Relaxed structures from a DFT study of N on O's site in Ta2O5 (C2/c)

They can include metastable forms and reference structures, such as a clean host or a free molecule. Learned potentials proposed many of the starting structures, and made any amorphous part.

A periodic cell (NO49Ta20, charge +4, atomic moments summing to 0.8 μB), relaxed in r2SCAN:
70
Lattice="6.4114 -7.3006 0.0282 -7.7548 -2.4335 5.341 -5.068 -7.3006 -5.3974" pbc="T T T"
Ta -3.587 -6.06 -4.08
Ta -0.718 -13.412 -4.045
Ta -3.637 -11.013 -4.018
O -5.333 -6.786 -4.008
O -1.791 -10.151 -3.423
O -1.744 -14.954 -3.315
O -4.281 -9.528 -2.824
O 2.371 -12.042 -2.639
O -1.31 -7.759 -2.575
O -0.685 -12.459 -2.463
O -7.146 -10.024 -2.372
N -2.533 -7.394 -2.163
O -3.248 -11.807 -2.006
O 3.121 -9.42 -1.945
Ta -1.207 -4.923 -1.741
Ta -1.402 -10.868 -1.581
O -6.107 -12.615 -1.388
O 0.352 -10.168 -1.39
Ta -7.807 -8.467 -1.44
Ta -4.338 -13.284 -1.326
O -6.018 -7.8 -1.299
Ta -4.351 -8.744 -1.175
O -2.373 -6.506 -1.176
Ta 2.218 -6.17 -1.187
O 0.499 -5.336 -1.212
Ta 2.045 -10.979 -1.108
O -2.429 -14.178 -0.702
O -8.887 -11.859 -0.733
O -2.42 -9.393 -0.63
O 4.027 -6.997 -0.625
O -2.434 -4.235 -0.507
O -4.996 -14.833 -0.23
O 1.43 -2.721 -0.165
O -4.978 -10.143 -0.121
O 1.504 -7.622 -0.136
O -4.937 -5.198 -0.134
O -7.825 -14.367 0.129
O -1.365 -11.719 0.162
O -7.87 -9.423 0.187
O -1.409 -2.096 0.337
O -10.414 -10.088 0.54
O -3.956 -12.531 0.691
O -3.85 -7.718 0.674
O 2.518 -5.25 0.728
O -3.984 -2.796 0.753
Ta -8.441 -5.933 0.95
Ta -8.583 -11.019 0.992
O -0.367 -9.139 1.263
Ta -2.232 -8.789 1.331
O -6.759 -6.8 1.288
O -0.365 -4.396 1.346
O -6.84 -11.709 1.389
Ta -2.127 -3.657 1.441
Ta -5.069 -11.097 1.535
Ta 1.418 -8.526 1.489
Ta -4.958 -6.179 1.456
O -9.4 -7.69 1.781
O -3.128 -5.232 2.023
O -3.097 -10.267 2.062
O -5.594 -9.493 2.517
O 0.78 -6.986 2.537
O -5.642 -4.655 2.484
O -2.08 -7.603 2.765
O -8.619 -5.502 2.934
O -4.586 -7.011 3.345
O -4.641 -2.087 3.367
O -1.072 -10.319 3.909
Ta -2.752 -6.184 3.911
Ta -5.701 -3.641 4.026
Ta -2.836 -11.029 4.083

A periodic cell (NO49Ta20, charge +5), relaxed in r2SCAN:
70
Lattice="6.4114 -7.3006 0.0282 -7.7548 -2.4335 5.341 -5.068 -7.3006 -5.3974" pbc="T T T"
Ta -0.701 -13.478 -4.076
Ta -3.635 -10.96 -3.96
O -5.359 -6.858 -4.032
Ta -3.657 -5.955 -3.936
O -1.815 -14.975 -3.4
O -1.772 -10.079 -3.403
O -4.335 -9.43 -3.007
O 2.069 -11.864 -2.764
O -7.149 -9.942 -2.642
O -0.77 -12.466 -2.547
O -0.754 -7.53 -2.546
O -3.313 -11.818 -2.076
O 3.111 -9.229 -2.078
O -3.251 -6.922 -2.063
Ta -1.413 -10.94 -1.489
Ta -7.795 -8.482 -1.461
Ta -1.428 -6.011 -1.496
Ta -4.326 -13.387 -1.38
O -6.119 -12.679 -1.403
Ta -4.242 -8.471 -1.444
O -6.037 -7.765 -1.365
O 0.382 -5.381 -1.375
Ta 2.234 -10.688 -1.322
O 0.374 -10.325 -1.268
Ta 2.029 -6.251 -0.893
O -2.511 -14.263 -0.763
O -2.453 -9.356 -0.758
O -8.865 -11.841 -0.672
O 3.944 -6.953 -0.692
O -2.576 -4.509 -0.687
O -4.994 -14.848 -0.202
O -4.987 -9.915 -0.222
O 1.362 -7.806 -0.189
O 1.45 -2.774 -0.23
O -1.422 -2.064 0.044
O -7.858 -14.381 0.132
O -1.491 -11.858 0.117
O -7.85 -9.486 0.092
O -1.396 -6.983 0.096
O -3.908 -7.627 0.508
O -4.006 -12.498 0.577
O -3.979 -2.833 0.616
O -10.373 -10.053 0.658
O 2.421 -5.295 0.723
Ta -2.002 -8.484 1.12
O -6.904 -6.859 1.139
Ta -8.613 -6.022 1.131
Ta -1.992 -3.483 1.121
Ta -8.433 -10.975 1.261
Ta -4.9 -10.961 1.268
O -0.332 -4.394 1.272
O -6.677 -11.647 1.383
O -0.334 -9.332 1.374
Ta 1.423 -8.627 1.568
N -4.604 -4.926 1.573
Ta -5.305 -7.527 1.723
O -3.149 -10.008 1.937
O -9.572 -7.593 1.957
O -3.352 -4.966 2.078
O -5.642 -9.249 2.417
O 0.698 -7.051 2.443
O -5.48 -4.57 2.368
O -2.253 -7.481 2.687
O -8.571 -5.093 2.744
O -4.613 -2.173 3.315
O -4.741 -6.968 3.414
Ta -2.67 -10.808 3.789
O -0.901 -10.21 3.951
Ta -2.789 -6.114 3.994
Ta -5.572 -3.582 4.383

A periodic cell (NO119Ta48, charge -1), relaxed in r2SCAN:
168
Lattice="-12.8228 0 -0.0563 -3.7247 7.3006 -10.7666 -3.7247 -7.3006 -10.7666" pbc="T T T"
O -17.812 -0.348 -20.895
O -7.785 0.491 -20.192
O -10.581 -0.35 -19.547
O -13.088 0.264 -19.009
O -15.972 -0.269 -18.745
O -12.079 -2.09 -18.181
O -18.481 0.347 -18.217
Ta -10.24 -1.202 -17.601
Ta -16.649 1.245 -17.627
O -8.462 -0.509 -17.519
O -14.867 1.938 -17.539
Ta -6.679 -1.184 -17.403
Ta -13.092 1.237 -17.441
O -17.657 -2.093 -16.893
O -11.253 0.343 -16.861
O -17.63 2.793 -16.9
N -7.382 2.129 -16.361
O -7.349 -2.707 -16.303
O -13.763 -0.273 -16.328
O -16.646 0.268 -16.062
O -10.239 -2.169 -16.032
O -10.257 2.706 -16.031
O -12.748 -2.783 -15.496
O -6.321 -0.382 -15.47
O -12.763 2.084 -15.499
Ta -17.329 3.623 -14.953
Ta -10.907 -3.671 -14.914
O -15.541 -1.944 -14.854
Ta -17.322 -1.233 -14.943
Ta -10.892 1.19 -14.916
O -9.13 -4.376 -14.824
Ta -13.767 -1.234 -14.757
O -9.151 0.473 -14.813
Ta -7.352 1.218 -14.787
O -15.549 2.924 -14.846
Ta -13.771 3.621 -14.755
Ta -7.354 -3.664 -14.731
O -11.929 -0.349 -14.176
O -11.927 4.517 -14.178
O -5.508 -2.787 -14.146
O -5.508 2.081 -14.144
O -14.43 -4.597 -13.65
O -8.019 -2.167 -13.615
O -14.44 0.262 -13.635
O -8.023 2.694 -13.605
O -14.434 5.132 -13.636
O -17.319 -5.14 -13.374
O -17.315 -0.274 -13.371
O -17.328 4.594 -13.379
O -10.907 -2.703 -13.348
O -10.912 2.164 -13.346
O -7.006 -4.524 -12.784
O -13.417 -2.091 -12.813
O -13.427 2.774 -12.808
O -7.011 5.213 -12.784
O -6.992 0.326 -12.724
Ta -11.576 -6.069 -12.234
Ta -5.166 -3.634 -12.202
O -16.211 -2.93 -12.166
Ta -11.577 -1.194 -12.232
Ta -5.184 1.223 -12.2
O -16.22 1.929 -12.158
Ta -11.58 3.66 -12.233
Ta -5.166 6.093 -12.206
O -9.8 -5.363 -12.143
Ta -14.435 -3.634 -12.075
O -9.801 -0.494 -12.133
Ta -14.447 1.225 -12.062
Ta -8.026 3.659 -12.052
O -9.805 4.37 -12.138
Ta -14.435 6.101 -12.069
Ta -8.022 -6.067 -12.047
Ta -8.019 -1.191 -12.047
O -12.59 -4.524 -11.501
O -6.181 -2.096 -11.456
O -12.589 0.348 -11.492
O -6.184 2.78 -11.459
O -12.597 5.21 -11.495
O -15.097 -5.151 -10.981
O -15.109 4.599 -10.953
O -8.69 -2.706 -10.927
O -15.09 -0.273 -10.937
O -8.695 2.163 -10.922
O -8.695 7.029 -10.931
O -11.576 -7.035 -10.666
O -11.579 -2.167 -10.667
O -11.579 2.703 -10.66
O -5.167 -4.606 -10.636
O -5.165 0.267 -10.62
O -5.17 5.134 -10.632
O -7.679 -5.219 -10.101
O -14.087 -2.79 -10.134
O -7.682 -0.357 -10.085
O -14.09 2.09 -10.123
O -7.68 4.52 -10.094
Ta -5.839 -6.107 -9.518
O -10.471 -4.383 -9.462
Ta -12.246 -3.671 -9.547
Ta -5.834 -1.239 -9.515
O -10.473 0.49 -9.453
Ta -12.25 1.197 -9.544
Ta -5.842 3.627 -9.519
O -10.477 5.358 -9.456
Ta -12.258 6.067 -9.545
Ta -15.112 -6.084 -9.388
Ta -8.696 -3.671 -9.362
O -4.06 -1.947 -9.426
Ta -15.103 -1.257 -9.36
Ta -8.697 1.19 -9.358
O -4.063 2.928 -9.419
Ta -15.11 3.635 -9.382
Ta -8.703 6.062 -9.363
O -13.255 -5.22 -8.817
O -6.86 -2.782 -8.78
O -13.26 -0.34 -8.815
O -6.857 2.083 -8.777
O -13.264 4.517 -8.807
O -2.938 -4.573 -8.268
O -9.371 -2.171 -8.245
O -2.959 0.273 -8.216
O -9.365 2.698 -8.241
O -2.943 5.134 -8.204
O -5.849 -5.134 -7.955
O -12.236 -2.709 -7.981
O -12.249 2.165 -7.974
O -5.843 -0.271 -7.946
O -5.848 4.593 -7.949
O -14.735 -2.067 -7.458
O -8.358 -4.525 -7.417
O -8.356 0.343 -7.409
O -14.76 2.778 -7.439
Ta -12.955 -1.222 -6.862
Ta -12.92 3.667 -6.859
Ta -6.51 -3.627 -6.834
O -4.758 -2.882 -6.768
O -11.157 -0.503 -6.779
Ta -6.512 1.229 -6.832
O -11.143 4.374 -6.768
Ta -9.388 -1.201 -6.677
O -4.737 1.939 -6.738
Ta -9.369 3.666 -6.674
Ta -3.022 -3.703 -6.621
Ta -2.958 1.234 -6.649
O -7.536 -2.089 -6.095
O -13.943 0.348 -6.119
O -7.528 2.777 -6.094
O -10.043 -2.705 -5.554
O -10.039 2.159 -5.562
O -3.632 -0.263 -5.53
O -12.916 -2.161 -5.28
O -6.516 0.265 -5.263
O -12.922 2.701 -5.289
O -2.606 -2.762 -4.708
O -9.027 -0.35 -4.73
O -2.611 2.088 -4.699
Ta -7.186 -1.246 -4.154
Ta -13.596 1.194 -4.178
O -5.407 -1.945 -4.06
O -11.818 0.489 -4.083
Ta -3.629 -1.24 -3.968
Ta -10.043 1.194 -3.992
O -1.791 -0.346 -3.381
O -8.198 2.083 -3.415
O -4.298 0.266 -2.847
O -7.186 -0.273 -2.586
O -9.694 0.345 -2.048
O -12.49 -0.497 -1.4
O -2.46 0.342 -0.698

A periodic cell (NO119Ta48, charge +1), relaxed in r2SCAN:
168
Lattice="-12.8228 0 -0.0563 -3.7247 7.3006 -10.7666 -3.7247 -7.3006 -10.7666" pbc="T T T"
O -17.813 -0.338 -20.898
O -7.803 0.503 -20.192
O -10.592 -0.341 -19.551
O -13.111 0.258 -19.013
O -15.951 -0.353 -18.74
O -12.077 -2.088 -18.19
O -18.493 0.306 -18.248
Ta -16.625 1.064 -17.699
Ta -10.238 -1.202 -17.605
O -8.454 -0.506 -17.517
O -14.919 1.931 -17.539
Ta -6.69 -1.236 -17.409
Ta -13.133 1.221 -17.443
O -17.658 -2.111 -16.892
O -11.266 0.355 -16.88
O -18.047 2.518 -16.706
N -6.64 2.134 -16.365
O -7.358 -2.735 -16.31
O -13.772 -0.28 -16.336
O -16.647 0.225 -16.062
O -10.237 -2.159 -16.031
O -10.282 2.74 -16.03
O -12.741 -2.785 -15.508
O -12.755 2.084 -15.504
O -6.317 -0.424 -15.44
O -9.053 0.631 -14.977
Ta -10.907 -3.676 -14.924
Ta -17.308 -1.266 -14.923
Ta -10.904 1.198 -14.943
O -15.572 2.949 -14.872
Ta -17.347 3.688 -14.874
O -9.13 -4.383 -14.823
O -15.523 -1.966 -14.847
Ta -13.758 -1.25 -14.762
Ta -13.787 3.636 -14.773
Ta -7.353 -3.688 -14.729
Ta -7.249 1.178 -14.701
O -11.897 -0.351 -14.199
O -11.93 4.523 -14.189
O -5.504 -2.806 -14.146
O -5.446 2.099 -14.063
O -14.438 -4.597 -13.651
O -14.415 0.27 -13.662
O -7.976 2.733 -13.675
O -8.009 -2.158 -13.632
O -14.443 5.135 -13.644
O -17.317 -5.144 -13.365
O -10.903 -2.71 -13.354
O -17.299 -0.281 -13.363
O -10.894 2.15 -13.363
O -17.292 4.631 -13.329
O -7.013 -4.517 -12.779
O -13.407 -2.089 -12.819
O -6.978 0.359 -12.836
O -13.406 2.783 -12.833
O -6.997 5.224 -12.78
Ta -11.561 3.659 -12.264
Ta -11.588 -6.066 -12.234
Ta -5.164 -3.641 -12.199
O -16.214 -2.926 -12.162
Ta -11.562 -1.208 -12.242
O -9.784 -0.485 -12.181
Ta -5.111 1.237 -12.181
O -16.176 1.954 -12.15
O -9.787 4.362 -12.167
Ta -5.187 6.147 -12.172
O -9.817 -5.348 -12.135
Ta -14.437 -3.633 -12.083
Ta -8.014 -1.201 -12.059
Ta -14.401 1.235 -12.093
Ta -8.006 3.659 -12.076
Ta -14.455 6.111 -12.079
Ta -8.043 -6.05 -12.04
O -12.603 -4.525 -11.49
O -6.182 -2.086 -11.473
O -12.582 0.343 -11.509
O -6.17 2.774 -11.465
O -12.591 5.21 -11.503
O -15.099 -5.139 -10.968
O -8.71 -2.694 -10.962
O -15.103 -0.272 -10.993
O -8.679 2.157 -10.963
O -15.102 4.603 -10.959
O -8.698 7.039 -10.93
O -11.585 -7.033 -10.658
O -11.572 -2.167 -10.671
O -11.575 2.703 -10.686
O -5.18 -4.588 -10.618
O -5.154 0.256 -10.619
O -5.177 5.154 -10.623
O -7.694 -5.2 -10.092
O -14.087 -2.775 -10.137
O -7.67 -0.342 -10.123
O -14.079 2.08 -10.141
O -7.682 4.519 -10.116
Ta -12.262 -3.667 -9.554
Ta -12.237 1.203 -9.561
Ta -12.248 6.013 -9.618
Ta -5.854 -6.086 -9.503
O -10.488 -4.379 -9.468
Ta -5.838 -1.241 -9.52
O -10.463 0.492 -9.475
Ta -5.841 3.634 -9.523
O -10.474 5.345 -9.482
Ta -15.13 -6.093 -9.391
Ta -8.724 -3.65 -9.386
O -4.055 -1.945 -9.402
Ta -15.104 -1.216 -9.423
Ta -8.689 1.206 -9.381
O -4.067 2.922 -9.441
Ta -15.11 3.616 -9.401
Ta -8.692 6.059 -9.37
O -13.289 -5.2 -8.75
O -6.879 -2.78 -8.796
O -13.259 -0.347 -8.819
O -6.854 2.086 -8.789
O -13.264 4.506 -8.828
O -2.994 -4.548 -8.275
O -9.378 -2.155 -8.256
O -9.36 2.704 -8.265
O -2.945 0.27 -8.229
O -2.954 5.108 -8.215
O -12.238 -2.689 -7.998
O -5.849 -0.277 -7.951
O -12.241 2.158 -7.989
O -5.849 4.599 -7.952
O -5.856 -5.135 -7.925
O -14.741 -2.074 -7.47
O -14.754 2.766 -7.454
O -8.395 -4.516 -7.425
O -8.352 0.351 -7.43
Ta -12.909 -1.181 -6.885
Ta -12.917 3.656 -6.865
Ta -6.614 -3.639 -6.848
Ta -3.064 -3.508 -6.751
O -11.148 -0.47 -6.761
Ta -6.51 1.234 -6.841
O -4.731 1.937 -6.755
O -11.141 4.365 -6.78
O -4.825 -2.904 -6.717
Ta -9.372 -1.182 -6.686
Ta -2.958 1.234 -6.655
Ta -9.366 3.662 -6.689
O -7.555 -2.066 -6.101
O -13.938 0.329 -6.118
O -7.523 2.779 -6.103
O -10.047 -2.694 -5.571
O -10.036 2.163 -5.57
O -3.636 -0.266 -5.544
O -12.951 -2.268 -5.38
O -6.519 0.273 -5.269
O -12.917 2.691 -5.297
O -2.61 -2.729 -4.707
O -9.029 -0.341 -4.735
O -2.608 2.079 -4.706
Ta -13.59 1.198 -4.173
O -5.411 -1.925 -4.053
Ta -7.187 -1.226 -4.149
O -11.818 0.48 -4.086
Ta -3.637 -1.214 -3.961
Ta -10.044 1.2 -3.999
O -1.787 -0.337 -3.371
O -8.202 2.087 -3.412
O -4.301 0.287 -2.842
O -7.19 -0.268 -2.576
O -9.7 0.344 -2.049
O -12.497 -0.472 -1.389
O -2.473 0.372 -0.684

A periodic cell (NO119Ta48, charge +3), relaxed in r2SCAN:
168
Lattice="-12.8228 0 -0.0563 -3.7247 7.3006 -10.7666 -3.7247 -7.3006 -10.7666" pbc="T T T"
O -17.828 -0.354 -20.895
O -7.808 0.461 -20.192
O -10.582 -0.351 -19.531
O -13.069 0.275 -18.976
O -15.983 -0.268 -18.73
O -12.068 -2.077 -18.158
O -18.49 0.313 -18.204
Ta -10.218 -1.21 -17.597
Ta -16.654 1.199 -17.62
O -8.456 -0.465 -17.493
O -14.87 1.923 -17.5
Ta -6.696 -1.231 -17.429
Ta -13.082 1.242 -17.419
O -17.677 -2.082 -16.866
O -17.838 2.697 -16.854
O -11.158 0.432 -16.83
O -7.361 -2.696 -16.284
O -13.685 -0.244 -16.269
O -9.309 2.57 -16.165
N -8.088 2.405 -16.128
O -10.259 -2.149 -16.012
O -16.652 0.262 -16.038
O -12.758 -2.789 -15.478
O -6.371 -0.284 -15.491
O -12.561 2.158 -15.527
Ta -17.327 3.621 -14.964
Ta -10.911 -3.68 -14.906
Ta -17.337 -1.244 -14.94
Ta -10.964 1.042 -14.853
O -15.54 2.927 -14.881
O -9.136 -4.377 -14.815
O -15.57 -1.959 -14.845
O -9.131 0.414 -14.754
Ta -13.759 3.651 -14.757
Ta -7.359 -3.682 -14.723
Ta -13.804 -1.288 -14.736
Ta -7.37 1.02 -14.451
O -11.918 4.537 -14.175
O -5.528 -2.77 -14.14
O -11.91 -0.387 -14.118
O -5.558 2.065 -14.149
O -14.406 0.264 -13.657
O -14.426 5.12 -13.655
O -14.445 -4.623 -13.638
O -8.025 -2.171 -13.594
O -8.021 2.696 -13.607
O -17.331 -5.146 -13.367
O -17.365 -0.241 -13.379
O -10.851 2.21 -13.436
O -17.343 4.577 -13.398
O -10.921 -2.728 -13.319
O -7.017 -4.529 -12.773
O -13.432 -2.1 -12.803
O -13.374 2.765 -12.849
O -7.007 5.213 -12.79
O -7.058 0.325 -12.697
Ta -11.589 -6.07 -12.221
Ta -5.172 -3.651 -12.195
O -16.224 -2.936 -12.173
Ta -11.583 -1.269 -12.161
Ta -5.067 1.327 -12.231
O -16.148 1.998 -12.193
Ta -11.552 3.683 -12.249
Ta -5.167 6.098 -12.208
O -9.81 -5.363 -12.12
Ta -14.458 -3.665 -12.069
O -9.822 -0.526 -12.096
Ta -14.367 1.234 -12.088
O -9.784 4.392 -12.133
Ta -14.435 6.091 -12.072
Ta -8.041 -6.073 -12.042
Ta -8.08 -1.313 -11.964
Ta -8.017 3.682 -12.028
O -12.617 -4.532 -11.475
O -6.186 -2.08 -11.458
O -12.587 0.322 -11.491
O -6.161 2.791 -11.477
O -12.582 5.2 -11.488
O -15.115 -0.253 -11.008
O -15.092 4.585 -10.966
O -15.129 -5.129 -10.914
O -8.749 -2.78 -10.914
O -8.678 2.163 -10.935
O -8.695 7.029 -10.913
O -11.594 -7.037 -10.653
O -11.558 2.678 -10.699
O -5.185 -4.602 -10.618
O -11.564 -2.197 -10.588
O -5.106 0.353 -10.645
O -5.168 5.131 -10.64
O -7.702 -5.227 -10.081
O -14.098 -2.774 -10.121
O -7.674 -0.357 -10.1
O -14.069 2.082 -10.14
O -7.674 4.52 -10.094
Ta -5.774 -1.105 -9.607
Ta -5.848 -6.124 -9.53
Ta -12.33 -3.689 -9.518
O -4.044 -1.918 -9.476
Ta -12.226 1.214 -9.544
Ta -5.822 3.635 -9.509
Ta -12.246 6.057 -9.544
Ta -15.133 -6.141 -9.37
O -10.545 -4.454 -9.43
Ta -15.104 -1.187 -9.431
O -10.46 0.489 -9.443
Ta -8.691 1.209 -9.359
O -4.054 2.918 -9.436
Ta -15.096 3.619 -9.396
O -10.473 5.362 -9.431
Ta -8.813 -3.765 -9.34
Ta -8.693 6.058 -9.347
O -6.811 -2.751 -8.856
O -13.318 -5.221 -8.767
O -13.252 -0.347 -8.81
O -6.848 2.091 -8.782
O -13.271 4.524 -8.8
O -9.328 -2.208 -8.239
O -2.946 0.284 -8.235
O -9.356 2.704 -8.244
O -2.971 5.121 -8.232
O -3.017 -4.67 -8.124
O -12.284 -2.724 -7.951
O -5.835 -0.262 -7.97
O -12.239 2.174 -7.976
O -5.843 -5.141 -7.945
O -5.818 4.602 -7.934
O -14.779 -2.059 -7.483
O -8.307 -4.51 -7.42
O -8.338 0.323 -7.417
O -14.756 2.777 -7.443
Ta -6.485 -3.458 -7.15
O -4.734 -2.821 -6.868
Ta -12.9 -1.167 -6.877
Ta -12.921 3.668 -6.853
O -11.123 -0.503 -6.774
Ta -6.506 1.238 -6.833
O -11.143 4.376 -6.751
Ta -2.929 -3.521 -6.692
Ta -9.355 -1.206 -6.674
O -4.729 1.935 -6.738
Ta -9.369 3.665 -6.671
Ta -2.955 1.237 -6.648
O -7.487 -2.177 -6.07
O -13.929 0.344 -6.13
O -7.522 2.776 -6.087
O -10.03 -2.716 -5.575
O -10.03 2.157 -5.559
O -3.606 -0.286 -5.538
O -12.99 -2.199 -5.334
O -6.504 0.247 -5.278
O -12.928 2.699 -5.288
O -9.01 -0.368 -4.751
O -2.688 -2.856 -4.72
O -2.615 2.084 -4.7
Ta -13.591 1.194 -4.174
O -5.401 -1.975 -4.066
Ta -7.167 -1.224 -4.135
O -11.816 0.481 -4.096
Ta -3.644 -1.224 -3.953
Ta -10.038 1.183 -3.996
O -1.79 -0.363 -3.392
O -8.204 2.078 -3.406
O -4.319 0.263 -2.852
O -7.168 -0.267 -2.569
O -9.689 0.328 -2.049
O -12.484 -0.511 -1.415
O -2.463 0.34 -0.693

A periodic cell (NO119Ta48, atomic moments summing to 0.7 μB), relaxed in r2SCAN:
168
Lattice="-12.8228 0 -0.0563 -3.7247 7.3006 -10.7666 -3.7247 -7.3006 -10.7666" pbc="T T T"
O -17.815 -0.342 -20.898
O -7.787 0.495 -20.194
O -10.586 -0.345 -19.549
O -13.098 0.268 -19.013
O -15.984 -0.269 -18.743
O -12.08 -2.086 -18.184
O -18.495 0.353 -18.219
Ta -10.242 -1.199 -17.601
Ta -16.65 1.226 -17.634
O -8.465 -0.506 -17.517
O -14.88 1.945 -17.535
Ta -6.684 -1.191 -17.417
Ta -13.103 1.231 -17.443
O -17.662 -2.082 -16.891
O -11.261 0.35 -16.864
O -17.71 2.761 -16.897
O -7.348 -2.697 -16.296
O -13.768 -0.27 -16.328
N -7.309 2.126 -16.344
O -16.651 0.268 -16.062
O -10.24 -2.162 -16.032
O -10.235 2.701 -16.027
O -12.747 -2.779 -15.498
O -6.328 -0.355 -15.458
O -12.757 2.09 -15.499
Ta -10.905 -3.668 -14.915
Ta -17.314 -1.238 -14.939
Ta -10.927 1.201 -14.916
O -15.558 2.937 -14.863
Ta -17.347 3.632 -14.943
O -9.128 -4.37 -14.823
O -15.538 -1.946 -14.85
Ta -13.765 -1.238 -14.758
O -9.149 0.488 -14.826
Ta -13.782 3.637 -14.762
Ta -7.351 -3.665 -14.731
Ta -7.37 1.149 -14.682
O -11.926 -0.347 -14.178
O -11.929 4.525 -14.182
O -5.509 -2.778 -14.146
O -5.513 2.085 -14.132
O -14.429 -4.593 -13.65
O -8.016 -2.161 -13.61
O -14.431 0.271 -13.646
O -8.038 2.689 -13.614
O -14.439 5.14 -13.644
O -17.317 -5.132 -13.375
O -17.314 -0.266 -13.372
O -17.325 4.602 -13.378
O -10.906 -2.698 -13.348
O -10.916 2.166 -13.348
O -7.005 -4.518 -12.782
O -13.414 -2.084 -12.812
O -13.421 2.787 -12.817
O -7.009 5.212 -12.789
O -6.992 0.331 -12.745
Ta -11.576 -6.063 -12.232
Ta -5.162 -3.633 -12.2
O -16.21 -2.924 -12.164
Ta -11.573 -1.196 -12.229
Ta -5.152 1.24 -12.193
O -16.202 1.949 -12.162
Ta -11.579 3.677 -12.237
Ta -5.17 6.105 -12.204
O -9.801 -5.357 -12.138
Ta -14.433 -3.63 -12.078
O -9.794 -0.493 -12.137
Ta -14.427 1.239 -12.077
Ta -8.025 3.669 -12.051
O -9.8 4.377 -12.144
Ta -14.44 6.109 -12.075
Ta -8.024 -6.062 -12.047
Ta -8.023 -1.21 -12.029
O -12.591 -4.517 -11.496
O -6.178 -2.092 -11.454
O -12.586 0.353 -11.497
O -6.182 2.781 -11.465
O -12.597 5.219 -11.495
O -15.097 -5.145 -10.98
O -15.096 -0.263 -10.965
O -15.106 4.604 -10.958
O -8.696 -2.712 -10.927
O -8.689 2.165 -10.931
O -8.695 7.034 -10.932
O -11.581 -7.028 -10.662
O -11.574 -2.163 -10.663
O -11.578 2.712 -10.669
O -5.169 -4.599 -10.632
O -5.159 0.27 -10.624
O -5.173 5.139 -10.636
O -7.68 -5.214 -10.097
O -14.085 -2.777 -10.133
O -7.676 -0.352 -10.089
O -14.086 2.094 -10.131
O -7.682 4.521 -10.103
Ta -12.253 6.067 -9.553
Ta -5.839 -6.105 -9.517
O -10.472 -4.377 -9.453
Ta -12.247 -3.667 -9.547
Ta -5.831 -1.235 -9.513
O -10.469 0.497 -9.457
Ta -12.243 1.208 -9.548
Ta -5.84 3.632 -9.519
O -10.478 5.362 -9.458
Ta -15.111 -6.091 -9.398
Ta -8.698 -3.674 -9.355
O -4.051 -1.936 -9.414
Ta -15.096 -1.225 -9.394
Ta -8.692 1.199 -9.362
O -4.062 2.931 -9.427
Ta -15.107 3.635 -9.391
Ta -8.699 6.065 -9.366
O -13.263 -5.212 -8.811
O -6.851 -2.782 -8.777
O -13.255 -0.334 -8.819
O -6.852 2.087 -8.78
O -13.268 4.526 -8.811
O -2.942 -4.554 -8.283
O -9.361 -2.167 -8.245
O -2.948 0.282 -8.225
O -9.363 2.702 -8.246
O -2.954 5.137 -8.214
O -12.243 -2.698 -7.982
O -12.248 2.175 -7.979
O -5.848 4.598 -7.951
O -5.845 -5.138 -7.948
O -5.836 -0.27 -7.943
O -14.733 -2.05 -7.459
O -8.354 -4.524 -7.408
O -8.346 0.348 -7.415
O -14.759 2.786 -7.444
Ta -12.916 -1.192 -6.861
Ta -12.92 3.675 -6.861
Ta -6.524 -3.64 -6.832
O -11.135 -0.482 -6.774
Ta -6.507 1.238 -6.832
O -11.142 4.379 -6.77
Ta -2.961 -3.609 -6.696
O -4.741 -2.936 -6.724
Ta -9.366 -1.193 -6.678
Ta -2.954 1.242 -6.652
O -4.732 1.946 -6.742
Ta -9.368 3.67 -6.678
O -7.526 -2.089 -6.096
O -13.935 0.354 -6.123
O -7.525 2.782 -6.095
O -10.039 -2.698 -5.563
O -10.036 2.165 -5.563
O -3.628 -0.261 -5.54
O -12.921 -2.176 -5.307
O -6.513 0.27 -5.265
O -12.923 2.708 -5.293
O -2.602 -2.75 -4.711
O -9.022 -0.344 -4.732
O -2.61 2.092 -4.702
Ta -13.592 1.202 -4.178
O -5.406 -1.938 -4.059
Ta -7.182 -1.236 -4.148
O -11.816 0.494 -4.087
Ta -3.63 -1.23 -3.971
Ta -10.039 1.2 -3.995
O -1.789 -0.338 -3.382
O -8.197 2.089 -3.413
O -4.296 0.273 -2.848
O -7.184 -0.267 -2.58
O -9.694 0.348 -2.048
O -12.492 -0.49 -1.401
O -2.461 0.348 -0.698
